Relaxed surfaces of CuNiO2 (C2/m)

Miller indices refer to the conventional cell with roughly a = 5.5 Å, b = 2.9 Å, c = 5.7 Å, beta = 118.6°. A slab's termination, or an adsorbate's site, needn't be the most stable one. Unless it was free, the lattice is the bulk crystal's, which may come from another functional.

A (100) slab with CO added as an adsorbate (1 C, 12 Cu, 12 Ni and 25 O atoms, net moment 2 μB), relaxed in r2SCAN+U with the first 12 atoms held:
50
Lattice="2.8254 5.6034 0 -5.6509 5.6034 0 0 0 22.2107" pbc="T T F"
O -0.006 0.014 5.996
O -2.832 5.618 5.996
O -0.007 5.618 5.996
Cu -4.244 4.274 6.169
Cu -1.419 4.274 6.169
Cu 1.407 4.274 6.169
Ni -1.419 1.417 6.339
Ni -4.244 7.02 6.339
Ni -1.419 7.02 6.339
O -2.831 2.926 6.508
O -0.006 2.926 6.508
O -2.831 8.53 6.508
O -4.244 6.917 8.347
O -1.416 6.917 8.348
O 1.406 6.915 8.348
Ni -0.011 2.799 8.648
Cu -2.83 5.578 8.647
Ni -2.832 8.401 8.633
Ni -0.004 8.4 8.641
Cu -2.834 11.18 8.644
Cu -0.008 5.576 8.652
O -4.243 4.263 8.991
O -1.422 4.267 9.02
O 1.402 4.264 9.007
O -0.012 2.612 10.716
O -2.821 8.206 10.703
O -0.012 8.2 10.719
Cu -4.248 6.916 11.05
Ni -1.418 9.671 11.049
Ni -1.425 4.067 11.107
Ni 1.409 4.068 11.08
Cu -1.419 6.881 11.081
Cu 1.406 6.905 11.088
O -2.819 11.177 11.311
O -0.003 5.544 11.405
O -2.859 5.562 11.369
O -1.52 4.008 13.222
O 1.54 3.976 13.17
O -1.447 9.474 13.194
Ni -2.813 11.085 13.294
Ni -0.014 5.29 13.403
Ni -2.856 5.435 13.391
Cu -2.871 8.206 13.499
Cu 0.028 8.15 13.509
O -1.483 6.898 13.658
O 1.338 6.742 13.752
O -4.177 6.858 13.799
Cu -0.133 2.284 14.583
C 0.016 3.191 16.098
O 0.093 3.713 17.107

A (100) slab with CO added as an adsorbate (1 C, 12 Cu, 12 Ni and 25 O atoms), relaxed in r2SCAN+U with the first 12 atoms held:
50
Lattice="2.8254 5.6034 0 -5.6509 5.6034 0 0 0 22.2107" pbc="T T F"
O -0.006 0.014 5.996
O -2.832 5.618 5.996
O -0.007 5.618 5.996
Cu -4.244 4.274 6.169
Cu -1.419 4.274 6.169
Cu 1.407 4.274 6.169
Ni -1.419 1.417 6.339
Ni -4.244 7.02 6.339
Ni -1.419 7.02 6.339
O -2.831 2.926 6.508
O -0.006 2.926 6.508
O -2.831 8.53 6.508
O -4.244 6.918 8.348
O -1.418 6.917 8.348
O 1.407 6.917 8.348
Ni -0.007 2.799 8.64
Cu -2.832 5.578 8.647
Cu -0.007 5.578 8.648
Ni -2.832 8.402 8.64
Ni -0.007 8.402 8.642
Cu -2.832 11.181 8.647
O -4.246 4.266 9.007
O -1.421 4.266 9.006
O 1.405 4.266 9.003
O -0.006 2.603 10.713
O -2.833 8.205 10.713
O -0.007 8.205 10.716
Ni -1.422 4.068 11.079
Ni 1.405 4.071 11.073
Cu -4.246 6.892 11.067
Cu -1.42 6.895 11.071
Cu 1.404 6.896 11.073
Ni -1.419 9.671 11.08
O -2.834 5.555 11.37
O -0.009 5.555 11.364
O -2.836 11.158 11.367
O -1.413 3.949 13.206
O 1.404 3.943 13.208
O -1.428 9.55 13.205
Ni -2.836 5.445 13.377
Ni -0.009 5.451 13.368
Ni -2.832 11.05 13.376
Cu -0.008 2.592 13.533
Cu -2.835 8.194 13.534
O -4.247 6.847 13.719
O -1.427 6.841 13.731
O 1.409 6.842 13.717
Cu -0.009 8.215 13.652
C 0.013 8.294 15.99
O 0.074 7.494 16.785

A (100) slab with CO added as an adsorbate (1 C, 12 Cu, 12 Ni and 25 O atoms, net moment 2 μB), relaxed in r2SCAN+U with the first 12 atoms held:
50
Lattice="2.8254 5.6034 0 -5.6509 5.6034 0 0 0 22.2107" pbc="T T F"
O -0.006 0.014 5.996
O -2.832 5.618 5.996
O -0.007 5.618 5.996
Cu -4.244 4.274 6.169
Cu -1.419 4.274 6.169
Cu 1.407 4.274 6.169
Ni -1.419 1.417 6.339
Ni -4.244 7.02 6.339
Ni -1.419 7.02 6.339
O -2.831 2.926 6.508
O -0.006 2.926 6.508
O -2.831 8.53 6.508
O -4.244 6.917 8.347
O -1.419 6.916 8.347
O 1.408 6.917 8.347
Ni -0.005 2.798 8.641
Cu -2.833 5.577 8.647
Cu -0.006 5.578 8.647
Ni -2.833 8.401 8.642
Ni -0.008 8.402 8.639
Cu -2.832 11.184 8.65
O -4.251 4.268 9.01
O -1.42 4.264 8.999
O 1.408 4.269 9.012
O -0.005 2.596 10.711
O -2.835 8.196 10.713
O -0.004 8.198 10.704
Ni -1.421 4.061 11.067
Ni 1.413 4.071 11.085
Cu -4.253 6.883 11.084
Cu -1.42 6.889 11.054
Cu 1.411 6.883 11.081
Ni -1.427 9.673 11.081
O -2.831 5.548 11.356
O -0.012 5.549 11.359
O -2.835 11.158 11.463
O -1.418 3.934 13.202
O 1.389 3.915 13.19
O -1.399 9.516 13.178
Ni -2.833 5.438 13.356
Ni -0.013 5.441 13.358
Cu -0.016 2.571 13.513
Cu -2.829 8.185 13.523
Cu -0.014 8.187 13.542
Ni -2.835 10.99 13.524
O -4.233 6.85 13.71
O -1.428 6.833 13.731
O 1.377 6.856 13.718
C -2.838 10.965 15.529
O -0.033 0.073 16.612

A (100) slab with CO added as an adsorbate (1 C, 12 Cu, 12 Ni and 25 O atoms), relaxed in r2SCAN+U with the first 12 atoms held:
50
Lattice="2.8254 5.6034 0 -5.6509 5.6034 0 0 0 22.2107" pbc="T T F"
O -0.006 0.014 5.996
O -2.832 5.618 5.996
O -0.007 5.618 5.996
Cu -4.244 4.274 6.169
Cu -1.419 4.274 6.169
Cu 1.407 4.274 6.169
Ni -1.419 1.417 6.339
Ni -4.244 7.02 6.339
Ni -1.419 7.02 6.339
O -2.831 2.926 6.508
O -0.006 2.926 6.508
O -2.831 8.53 6.508
O -4.245 6.914 8.344
O -1.42 6.914 8.343
O 1.407 6.914 8.343
Ni -0.004 2.796 8.638
Cu -2.833 5.576 8.644
Cu -0.005 5.577 8.644
Ni -2.832 8.4 8.639
Ni -0.007 8.4 8.636
Cu -2.832 11.183 8.647
O -4.248 4.27 9.011
O -1.417 4.266 8.998
O 1.411 4.27 9.01
O -0.005 2.591 10.703
O -2.835 8.194 10.703
O -0.003 8.196 10.696
Cu -1.418 6.889 11.049
Ni -1.418 4.062 11.06
Ni 1.412 4.068 11.075
Cu -4.251 6.882 11.081
Cu 1.414 6.883 11.079
Ni -1.423 9.671 11.076
O -2.828 5.55 11.352
O -0.007 5.552 11.352
O -2.831 11.156 11.459
O -1.417 3.934 13.185
O 1.387 3.911 13.174
O -1.399 9.517 13.177
Ni -2.826 5.44 13.349
Ni -0.009 5.44 13.349
Cu -0.01 2.574 13.507
Cu -2.824 8.185 13.514
Cu -0.008 8.188 13.53
Ni -2.831 10.997 13.506
O -1.419 6.836 13.717
O -4.22 6.861 13.709
O 1.384 6.862 13.718
C -2.836 10.957 15.526
O 2.808 5.569 16.632

A (100) slab with H2O added as an adsorbate (12 Cu, 2 H, 12 Ni and 25 O atoms), relaxed in r2SCAN+U with the first 12 atoms held:
51
Lattice="2.8254 5.6034 0 -5.6509 5.6034 0 0 0 22.2107" pbc="T T F"
O -0.006 0.014 5.996
O -2.832 5.618 5.996
O -0.007 5.618 5.996
Cu -4.244 4.274 6.169
Cu -1.419 4.274 6.169
Cu 1.407 4.274 6.169
Ni -1.419 1.417 6.339
Ni -4.244 7.02 6.339
Ni -1.419 7.02 6.339
O -2.831 2.926 6.508
O -0.006 2.926 6.508
O -2.831 8.53 6.508
O -4.244 6.915 8.345
O -1.418 6.916 8.346
O 1.407 6.915 8.346
Ni -0.007 2.796 8.641
Cu -2.831 5.576 8.647
Ni -2.832 8.401 8.639
Ni -0.005 8.4 8.64
Cu -0.006 5.578 8.65
Cu -2.832 11.18 8.65
O -4.243 4.264 9.007
O -1.417 4.268 9.014
O 1.403 4.267 9.013
O -0.008 2.592 10.708
O -2.827 8.197 10.704
O -0.006 8.196 10.71
Ni -1.414 4.066 11.083
Ni 1.403 4.065 11.083
Cu -4.243 6.89 11.066
Cu -1.413 6.884 11.069
Cu 1.402 6.885 11.083
Ni -1.418 9.666 11.073
O -2.829 5.556 11.373
O -0.008 5.556 11.435
O -2.832 11.154 11.365
O -1.439 3.909 13.18
O 1.424 3.909 13.186
O -1.418 9.53 13.196
Ni -2.833 5.433 13.372
Ni -2.832 11.039 13.364
Cu -0.004 2.581 13.544
Ni -0.001 5.392 13.475
Cu -0.008 8.17 13.532
Cu -2.838 8.182 13.556
O -4.247 6.824 13.733
O 1.429 6.848 13.768
O -1.448 6.856 13.839
H -0.823 6.055 15.458
O -0.171 5.336 15.612
H 0.64 5.808 15.845

A (100) slab with H2O added as an adsorbate (12 Cu, 2 H, 12 Ni and 25 O atoms), relaxed in r2SCAN+U with the first 12 atoms held:
51
Lattice="2.8254 5.6034 0 -5.6509 5.6034 0 0 0 22.2107" pbc="T T F"
O -0.006 0.014 5.996
O -2.832 5.618 5.996
O -0.007 5.618 5.996
Cu -4.244 4.274 6.169
Cu -1.419 4.274 6.169
Cu 1.407 4.274 6.169
Ni -1.419 1.417 6.339
Ni -4.244 7.02 6.339
Ni -1.419 7.02 6.339
O -2.831 2.926 6.508
O -0.006 2.926 6.508
O -2.831 8.53 6.508
O -4.245 6.913 8.343
O -1.419 6.914 8.344
O 1.406 6.914 8.344
Ni -0.007 2.797 8.638
Cu -2.831 5.576 8.644
Cu -0.006 5.577 8.646
Ni -2.832 8.401 8.636
Ni -0.005 8.4 8.637
Cu -2.832 11.179 8.645
O -4.243 4.267 9.002
O -1.417 4.269 9.009
O 1.405 4.269 9.009
O -0.009 2.591 10.701
O -2.828 8.196 10.698
O -0.006 8.196 10.703
Ni -1.415 4.066 11.076
Ni 1.403 4.066 11.076
Cu -4.244 6.891 11.06
Cu -1.414 6.884 11.063
Cu 1.403 6.885 11.07
Ni -1.418 9.667 11.065
O -2.829 5.556 11.362
O -0.006 5.557 11.42
O -2.831 11.157 11.36
O -1.439 3.908 13.174
O 1.423 3.912 13.176
O -1.416 9.529 13.184
Ni -2.834 5.433 13.36
Ni -2.829 11.039 13.358
Cu 0 2.583 13.543
Ni -0.005 5.396 13.458
Cu -2.837 8.183 13.542
Cu -0.008 8.172 13.524
O -4.245 6.828 13.726
O -1.446 6.856 13.804
O 1.433 6.854 13.776
H -0.783 6.047 15.52
O -0.056 5.401 15.603
H 0.728 5.97 15.651

A (100) slab (12 Cu, 12 Ni and 24 O atoms), relaxed in r2SCAN+U with the first 12 atoms held:
48
Lattice="2.8254 5.6034 0 -5.6509 5.6034 0 0 0 22.2107" pbc="T T F"
O -0.006 0.014 5.996
O -2.832 5.618 5.996
O -0.007 5.618 5.996
Cu -4.244 4.274 6.169
Cu -1.419 4.274 6.169
Cu 1.407 4.274 6.169
Ni -1.419 1.417 6.339
Ni -4.244 7.02 6.339
Ni -1.419 7.02 6.339
O -2.831 2.926 6.508
O -0.006 2.926 6.508
O -2.831 8.53 6.508
O -4.245 6.914 8.344
O -1.419 6.914 8.344
O 1.406 6.914 8.344
Ni -0.006 2.797 8.636
Cu -2.831 5.576 8.644
Cu -0.006 5.576 8.644
Ni -2.832 8.401 8.636
Ni -0.006 8.401 8.637
Cu -2.831 11.18 8.644
O -4.244 4.267 9.005
O -1.418 4.267 9.005
O 1.407 4.267 9.005
O -0.006 2.597 10.703
O -2.832 8.2 10.703
O -0.006 8.2 10.703
Ni -1.418 4.067 11.072
Ni 1.407 4.067 11.072
Cu -4.244 6.891 11.062
Cu -1.418 6.891 11.063
Cu 1.407 6.891 11.063
Ni -1.419 9.67 11.071
O -2.831 5.554 11.364
O -0.005 5.555 11.364
O -2.831 11.157 11.364
O -1.418 3.938 13.2
O 1.407 3.937 13.201
O -1.419 9.542 13.201
Ni -2.831 5.448 13.368
Ni -0.005 5.448 13.369
Ni -2.831 11.051 13.369
Cu -0.006 2.589 13.539
Cu -2.831 8.193 13.538
Cu -0.006 8.193 13.538
O -4.243 6.85 13.712
O -1.418 6.851 13.712
O 1.408 6.85 13.714

A (11-2) slab (12 Cu, 12 Ni and 24 O atoms), relaxed in r2SCAN+U:
48
Lattice="6.1567 0 0 1.2832 6.2912 0 0 0 24.2457" pbc="T T F"
O 2.114 4.573 7.09
O 5.192 4.573 7.09
O 2.318 1.75 7.227
O 5.396 1.75 7.227
Ni 0.672 3.179 7.178
Ni 3.751 3.179 7.178
Cu 1.296 6.281 7.192
Cu 4.374 6.281 7.192
Cu 1.815 1.55 9.128
Cu 4.893 1.55 9.128
Ni 2.408 4.678 9.129
Ni 5.486 4.678 9.129
O 3.927 6.071 9.099
O 7.005 6.071 9.099
O 0.899 3.282 9.226
O 3.977 3.282 9.226
O 1.354 1.311 11.041
O 4.432 1.311 11.041
Cu 3.559 3.065 11.125
Cu 6.637 3.065 11.125
Ni 4.202 6.211 11.137
Ni 7.28 6.211 11.137
O 2.69 4.823 11.218
O 5.769 4.823 11.218
O 3.14 2.844 13.027
O 6.218 2.844 13.027
Ni 1.629 1.456 13.109
Ni 4.707 1.456 13.109
Cu 2.272 4.602 13.121
Cu 5.35 4.602 13.121
O 0.115 0.065 13.204
O 3.193 0.065 13.204
O 1.853 4.385 15.02
O 4.931 4.385 15.02
O 1.904 1.596 15.147
O 4.982 1.596 15.147
Ni 3.423 2.989 15.117
Ni 6.501 2.989 15.117
Cu 4.015 6.117 15.118
Cu 7.094 6.117 15.118
O 3.513 5.917 17.019
O 6.591 5.917 17.019
Cu 1.456 1.386 17.053
Cu 4.534 1.386 17.053
Ni 2.08 4.488 17.067
Ni 5.158 4.488 17.067
O 0.638 3.094 17.156
O 3.716 3.094 17.156

A (100) slab (6 Cu, 6 Ni and 12 O atoms), relaxed in r2SCAN+U:
24
Lattice="2.8254 0 0 0 5.6034 0 0 0 27.0734" pbc="T T F"
O 0 0.008 7.25
Cu 1.413 4.268 7.424
Ni 1.413 1.41 7.592
O 0 2.92 7.763
O 1.413 1.302 9.595
Ni 0 2.787 9.892
Cu 0 5.57 9.9
O 1.413 4.264 10.266
O 0 2.563 11.945
Cu 1.413 1.252 12.324
Ni 1.413 4.05 12.324
O 0 5.545 12.704
O 1.413 3.817 14.371
Cu 0 2.507 14.75
Ni 0 5.312 14.75
O 1.413 1.196 15.13
O 0 5.098 16.809
Ni 1.413 0.971 17.182
Cu 1.413 3.792 17.174
O 0 2.457 17.48
O 1.413 0.838 19.311
Ni 0 2.348 19.482
Cu 0 5.094 19.651
O 1.413 3.75 19.825

A (21-3) slab (14 Cu, 14 Ni and 28 O atoms), relaxed in r2SCAN+U:
56
Lattice="6.4207 0 0 0.0129 7.8648 0 0 0 24.497" pbc="T T F"
O 5.238 6.918 7.145
Ni 0.372 5.861 7.421
Cu 3.678 5.97 7.382
O 2.115 4.937 7.524
O 5.897 4.146 7.927
Ni 1.19 3.116 8.103
Cu 4.348 3.093 8.143
O 2.838 2.01 8.299
O 0.166 1.392 8.6
Cu 5.016 0.221 8.691
Ni 1.794 0.31 8.854
O 3.394 6.975 9.043
O 0.704 6.392 9.363
Cu 5.601 5.133 9.631
Ni 2.356 5.206 9.578
O 4.018 4.025 9.859
O 1.333 3.465 10.139
Cu 6.225 2.238 10.325
Ni 3.008 2.276 10.349
O 4.675 1.068 10.524
O 1.956 0.537 10.891
Cu 0.403 7.225 11.104
Ni 3.634 7.229 11.087
O 5.279 6.036 11.337
O 2.569 5.495 11.652
Cu 1.022 4.3 11.869
Ni 4.224 4.309 11.901
O 5.892 3.119 12.076
O 3.197 2.569 12.421
Cu 1.646 1.388 12.628
Ni 4.865 1.38 12.596
O 0.099 0.194 12.846
O 3.823 7.517 13.16
Cu 2.278 6.328 13.394
Ni 5.467 6.324 13.41
O 0.712 5.152 13.606
O 4.414 4.62 13.973
Ni 6.08 3.413 14.148
Cu 2.864 3.45 14.172
O 1.335 2.224 14.358
O 5.071 1.664 14.637
Ni 0.312 0.482 14.919
Cu 3.488 0.556 14.866
O 1.977 7.161 15.134
O 5.708 6.578 15.455
Ni 0.874 5.378 15.643
Cu 4.073 5.467 15.806
O 2.502 4.297 15.898
O 6.25 3.679 16.198
Ni 1.477 2.572 16.394
Cu 4.74 2.596 16.353
O 3.192 1.543 16.57
O 0.553 0.752 16.973
Cu 5.424 7.584 17.114
Ni 2.31 7.694 17.075
O 3.864 6.636 17.352

A (22-3) slab (20 Cu, 20 Ni and 40 O atoms), relaxed in r2SCAN+U:
80
Lattice="6.1567 0 0 -2.2938 11.2263 0 0 0 25.2784" pbc="T T F"
Cu 2.33 1.743 7.521
O 0.904 3.035 7.497
O 3.778 3.021 7.466
Ni -0.733 4.318 7.656
Ni 2.362 4.451 7.717
O 0.736 5.695 7.841
O 3.899 5.742 7.846
Cu -0.072 7.325 8.223
Cu 3.084 7.366 8.26
O -0.801 9.035 8.566
O 2.285 9.038 8.594
O 1.398 0.551 8.726
Ni 3.737 10.428 8.718
Ni 0.699 10.378 8.772
O 4.457 0.535 8.909
Cu 0.431 2.309 9.221
Cu 3.737 2.367 9.319
O -0.468 4.02 9.686
O 2.671 4.051 9.732
Ni 1.068 5.416 9.874
Ni 4.161 5.436 9.881
O -0.465 6.79 10.1
O 2.6 6.791 10.092
Cu -1.277 8.523 10.421
Cu 1.786 8.512 10.441
O 0.887 10.204 10.815
O 4.02 10.236 10.771
Ni 1.658 0.395 10.912
Ni 4.716 0.361 10.931
O 0.087 1.756 11.072
O 3.175 1.765 11.115
Cu 2.262 3.475 11.519
Cu 5.349 3.471 11.52
O 1.363 5.192 11.94
O 4.463 5.188 11.947
Ni -0.194 6.572 12.13
Ni 2.883 6.568 12.122
O 1.319 7.953 12.278
O 4.406 7.956 12.272
Cu 3.57 9.675 12.624
Cu 0.453 9.654 12.656
O 1.911 0.146 13.008
O 4.998 0.15 13.002
Ni 0.355 1.531 13.15
Ni 3.434 1.535 13.158
O 1.854 2.915 13.333
O 4.954 2.911 13.34
Cu 0.968 4.632 13.76
Cu 4.055 4.628 13.761
O 0.073 6.347 14.208
O 3.141 6.337 14.165
Ni 1.601 7.742 14.349
Ni -1.498 7.707 14.368
O 0.003 9.093 14.509
O 3.137 9.125 14.465
Cu 2.237 10.817 14.839
Cu -0.856 10.807 14.859
O 0.625 1.313 15.18
O 3.717 1.312 15.188
Ni 2.156 2.667 15.399
Ni 5.249 2.687 15.406
O 3.646 4.052 15.548
O 0.628 4.083 15.594
Cu 2.58 5.736 15.961
Cu -0.271 5.794 16.059
O 1.86 7.568 16.371
Ni 3.324 8.952 16.508
O -1.238 7.552 16.554
Ni 0.287 8.901 16.562
O -1.332 10.294 16.714
O 1.738 10.291 16.686
Cu 3.233 0.737 17.02
Cu 0.232 0.778 17.057
O 2.418 2.361 17.434
O 5.581 2.408 17.439
Ni 3.955 3.652 17.563
Ni 0.894 3.785 17.624
O -0.744 5.068 17.783
O 2.539 5.082 17.814
Cu 3.987 6.36 17.759

A (31-4) slab (18 Cu, 18 Ni and 36 O atoms), relaxed in r2SCAN+U:
72
Lattice="6.4207 0 0 1.2563 10.0096 0 0 0 25.7251" pbc="T T F"
O 6.453 9.709 7.227
Ni 1.587 8.712 7.643
Cu 4.887 8.828 7.594
O 3.333 7.828 7.888
O 6.563 2.142 8.319
O 7.133 7.106 8.417
Cu 4.989 1.109 8.563
Ni 2.431 6.121 8.737
Ni 1.618 1.125 8.803
Cu 5.587 6.102 8.772
O 3.305 0.122 9.036
O 4.082 5.065 9.091
O 1.433 4.51 9.507
O 1.925 9.499 9.527
Cu 6.259 3.392 9.728
Ni 3.067 3.469 9.891
Ni 3.593 8.403 9.879
Cu 6.823 8.338 9.952
O 4.645 2.28 10.177
O 5.248 7.295 10.329
O 1.956 1.782 10.68
O 2.583 6.781 10.703
Ni 3.614 0.661 11.037
Cu 0.379 0.629 11.108
Cu 1.055 5.602 11.069
Ni 4.254 5.638 11.079
O 5.92 4.477 11.427
O 6.498 9.519 11.484
O 3.211 3.996 11.87
O 3.806 9.033 11.871
Ni 4.883 2.871 12.212
Cu 1.642 2.876 12.264
Cu 2.261 7.883 12.275
Ni 5.459 7.897 12.305
O 6.515 1.734 12.679
O 7.13 6.75 12.651
O 3.804 1.254 13.046
O 4.446 6.248 13.074
Ni 6.117 5.101 13.42
Cu 2.256 0.112 13.461
Ni 5.437 0.118 13.513
Cu 2.894 5.115 13.45
O 1.349 3.965 13.854
O 1.943 9.002 13.855
O 5.078 3.478 14.241
O 5.655 8.521 14.298
Cu 3.52 2.359 14.617
Ni 7.322 7.359 14.646
Ni 6.706 2.327 14.689
Cu 4.1 7.396 14.656
O 1.943 1.206 15.045
O 2.572 6.217 15.022
O 6.328 5.703 15.396
O 5.674 0.708 15.548
Ni 1.562 4.595 15.846
Cu 4.752 4.66 15.773
Ni 2.088 9.529 15.834
Cu 5.317 9.606 15.997
O 3.23 3.499 16.198
O 3.722 8.487 16.218
O 1.073 7.933 16.634
O 0.594 2.866 16.689
Ni 2.281 1.863 16.922
Ni 2.724 6.877 16.988
Cu 5.989 6.895 16.953
Cu 5.33 1.879 17.162
O 4.443 5.892 17.308
O 3.757 0.846 17.406
O 1.822 5.17 17.837
Cu 6.688 4.169 18.131
Ni 3.568 4.286 18.082
O 5.123 3.289 18.498

A (011) slab (10 Cu, 10 Ni and 20 O atoms), relaxed in r2SCAN+U:
40
Lattice="5.4701 0 0 -2.5665 5.7266 0 0 0 26.3354" pbc="T T F"
O -0.076 1.657 7.153
Ni 1.453 2.626 7.717
Cu 2.926 5.662 7.696
O 2.979 3.829 8.149
O 2.511 1.088 8.378
Ni 4.196 2.164 8.708
Cu 0.161 5.071 8.907
O 0.387 3.24 9.361
O 5.219 0.459 9.586
Ni 1.474 1.455 10.116
Cu 2.861 4.3 10.071
O 3.165 2.473 10.663
O -0.084 5.494 10.816
Ni 4.198 0.786 11.322
Cu 0.149 3.627 11.311
O 0.423 1.785 11.887
O 2.66 4.801 11.987
Cu 2.903 2.938 12.547
Ni 1.45 0.077 12.573
O 3.154 1.08 13.123
O -0.083 4.1 13.212
Cu 0.168 2.242 13.788
Ni 1.622 5.103 13.762
O 0.412 0.378 14.348
O 2.649 3.395 14.448
Cu 2.922 1.553 15.024
Ni -1.127 4.394 15.013
O 0.589 5.412 15.519
O -0.093 2.707 15.672
Ni 1.598 3.725 16.219
Cu 0.21 0.88 16.264
O 3.324 4.721 16.749
O 2.685 1.94 16.974
Cu 2.91 0.109 17.428
Ni -1.124 3.016 17.627
O 0.561 4.092 17.957
O 0.093 1.351 18.186
Ni 1.619 2.553 18.618
Cu 3.049 5.244 18.639
O 3.148 3.523 19.182

A (31-4) slab (18 Cu, 18 Ni and 36 O atoms), relaxed in r2SCAN+U:
72
Lattice="6.4207 0 0 1.2563 10.0096 0 0 0 24.5272" pbc="T T F"
O 3.374 0.311 7.199
O 4.002 5.316 7.199
Ni 5.578 4.337 7.613
Cu 2.455 4.385 7.564
Ni 6.206 9.342 7.613
Cu 3.083 9.389 7.564
O 0.887 3.403 7.856
O 1.515 8.408 7.856
O 4.703 2.739 8.361
O 5.331 7.744 8.361
Cu 3.136 1.648 8.585
Cu 3.765 6.653 8.585
Ni 6.355 1.752 8.717
Ni 6.983 6.757 8.717
O 1.524 0.611 9.07
O 2.152 5.616 9.07
O 5.271 0.084 9.488
O 5.899 5.088 9.488
Ni 1.136 3.95 9.861
Cu 4.355 3.89 9.905
Cu 4.983 8.894 9.905
Ni 1.764 8.955 9.861
O 2.786 2.783 10.247
O 3.414 7.788 10.247
O 6.516 2.307 10.684
O 7.144 7.312 10.684
Ni 1.76 1.18 11.059
Cu 4.95 1.173 11.071
Ni 2.388 6.185 11.059
Cu 5.578 6.178 11.071
O 3.404 0.032 11.466
O 4.033 5.037 11.466
O 1.333 4.546 11.863
O 1.961 9.551 11.863
Ni 2.993 3.41 12.264
Cu 6.204 3.41 12.264
Ni 3.622 8.415 12.264
Cu 6.832 8.415 12.264
O 4.654 2.273 12.664
O 5.282 7.278 12.664
O 1.954 1.783 13.061
O 2.582 6.788 13.061
Cu 0.408 0.642 13.456
Ni 3.599 0.635 13.468
Cu 1.037 5.646 13.456
Ni 4.227 5.64 13.468
O 5.891 4.513 13.844
O 6.52 9.518 13.844
O 3.201 4.037 14.281
O 3.829 9.042 14.281
Cu 1.632 2.93 14.622
Cu 2.26 7.935 14.622
Ni 4.851 2.87 14.666
Ni 5.479 7.875 14.666
O 6.508 1.731 15.04
O 7.137 6.736 15.04
O 3.834 1.204 15.458
O 4.463 6.209 15.458
Ni 5.424 0.063 15.81
Ni 6.052 5.068 15.81
Cu 2.222 0.167 15.943
Cu 2.85 5.172 15.943
O 1.284 4.08 16.167
O 1.912 9.085 16.167
O 5.1 3.417 16.671
O 5.728 8.421 16.671
Ni 0.409 2.483 16.914
Ni 1.037 7.488 16.914
Cu 3.532 2.435 16.963
Cu 4.16 7.44 16.963
O 1.985 1.504 17.328
O 2.613 6.509 17.328

A (11-1) slab (10 Cu, 10 Ni and 20 O atoms), relaxed in r2SCAN+U:
40
Lattice="5.7656 0 0 -2.7548 5.506 0 0 0 26.2653" pbc="T T F"
Cu -0.782 3.846 7.648
O 0.997 3.132 7.829
O 2.459 0.195 7.88
Ni 2.771 2.162 8.295
Ni 1.553 5.015 8.334
O 3.356 4.137 8.629
O 4.637 1.458 8.759
Cu 1.347 0.165 9.461
Cu 0.1 2.775 9.552
O 2.349 1.682 10.248
O 1.064 4.377 10.277
Ni 4.227 0.892 10.698
Ni 2.909 3.633 10.703
O 0.342 0.111 11.141
O -1.018 2.849 11.186
Cu 1.364 1.598 11.928
Cu 0.008 4.348 11.92
O 3.782 0.344 12.668
O 2.41 3.084 12.677
Ni 4.264 2.322 13.143
Ni 2.879 5.074 13.123
O 0.351 1.547 13.599
O -1.032 4.313 13.59
Cu 2.769 0.293 14.339
Cu 1.37 3.049 14.347
O 3.791 1.779 15.126
O 2.396 4.547 15.081
Ni -0.094 0.998 15.568
Ni -1.531 3.763 15.563
O 1.784 0.208 16.019
O 0.314 3.019 15.99
Cu 1.278 4.621 16.714
Cu 2.785 1.725 16.806
O 5.262 0.432 17.507
O 3.788 3.26 17.638
Ni -0.175 2.381 17.933
Ni -1.393 5.235 17.972
O 1.674 1.695 18.387
O 0.38 4.265 18.438
Cu 2.159 3.551 18.619
